Relaxed structures: AlAs/AlAs0.8125Sb0.1875 on AlAs0.8125Sb0.1875(001)

Each layer is strained to the substrate's lattice, and an alloy is one quasirandom cell.

Bulk AlAs, strained in its (001) plane (AlAs), relaxed in r2SCAN+rVV10:
{"group": "I-4m2", "cell": {"a": 4.072, "c": 5.572}, "sites": [["Al", "2d", 0, 0.5, 0.75], ["As", "2b", 0, 0, 0.5]]}

A superlattice of the two layers (48 Al, 44 As and 4 Sb atoms), relaxed in r2SCAN:
96
Lattice="8.1445 0 0 0 8.1445 0 0 0 33.9883" pbc="T T T"
Al 0 0.008 0.687
Al 4.072 0.101 0.736
Al 4.072 3.972 0.736
Al 0 4.064 0.687
As 2.023 0.02 2.109
As 6.121 0.02 2.109
As 2.023 4.052 2.109
As 6.121 4.052 2.109
Al 2.016 2.036 3.526
Al 6.128 2.036 3.526
Al 2.04 6.108 3.487
Al 6.104 6.108 3.487
As 0 2.036 4.934
As 4.072 2.036 4.899
As 0 6.108 4.886
As 4.072 6.108 4.89
Al 0 4.083 6.303
Al 4.072 4.074 6.293
Al 0 8.134 6.303
Al 4.072 8.143 6.293
As 2.038 4.076 7.694
As 6.106 4.076 7.694
As 2.038 8.141 7.694
As 6.106 8.141 7.694
Al 2.036 2.036 9.088
Al 6.108 2.036 9.088
Al 2.038 6.108 9.092
Al 6.107 6.108 9.092
As 0 2.036 10.487
As 4.072 2.036 10.486
As 0 6.108 10.487
As 4.072 6.108 10.485
Al 0 4.073 11.884
Al 4.072 4.075 11.88
Al 0 8.144 11.884
Al 4.072 8.142 11.88
As 2.039 4.077 13.278
As 6.105 4.077 13.278
As 2.039 8.14 13.278
As 6.105 8.14 13.278
Al 2.046 2.036 14.665
Al 6.099 2.036 14.665
Al 2.036 6.108 14.684
Al 6.108 6.108 14.684
As 0 2.036 16.036
As 4.072 2.036 16.076
As 0 6.108 16.086
As 4.072 6.108 16.085
Al 0 0.027 17.453
Al 4.072 0.002 17.479
Al 0 4.045 17.453
Al 4.072 4.07 17.479
As 2.024 0.024 18.863
As 6.12 0.024 18.863
As 2.024 4.048 18.863
As 6.12 4.048 18.863
Al 1.948 6.108 20.215
Al 6.197 6.108 20.215
Al 2.04 2.036 20.308
Al 6.104 2.036 20.308
As 0 2.036 21.692
As 4.072 2.036 21.741
As 0 6.108 21.693
Sb 4.072 6.108 21.738
Al 0 0.005 23.092
Al 0 4.067 23.092
Al 4.072 0.095 23.248
Al 4.072 3.977 23.248
As 1.978 0.015 24.568
As 6.166 0.015 24.568
As 1.978 4.057 24.568
As 6.166 4.057 24.568
Al 1.917 2.036 25.979
Al 6.228 2.036 25.979
Al 1.932 6.108 25.96
Al 6.213 6.108 25.96
As 0 2.036 27.484
Sb 4.072 2.036 27.479
As 0 6.108 27.481
Sb 4.072 6.108 27.478
Al 0 0.015 28.891
Al 0 4.057 28.891
Al 4.072 -0.001 29.103
Al 4.072 4.073 29.103
As 1.97 0.019 30.393
As 6.174 0.019 30.393
As 1.97 4.054 30.393
As 6.174 4.054 30.393
Al 2.001 2.036 31.833
Al 6.143 2.036 31.833
Al 1.909 6.108 31.753
Al 6.236 6.108 31.753
As 4.072 2.036 33.211
Sb 4.072 6.108 33.219
As 0 2.036 33.271
As 0 6.108 33.282
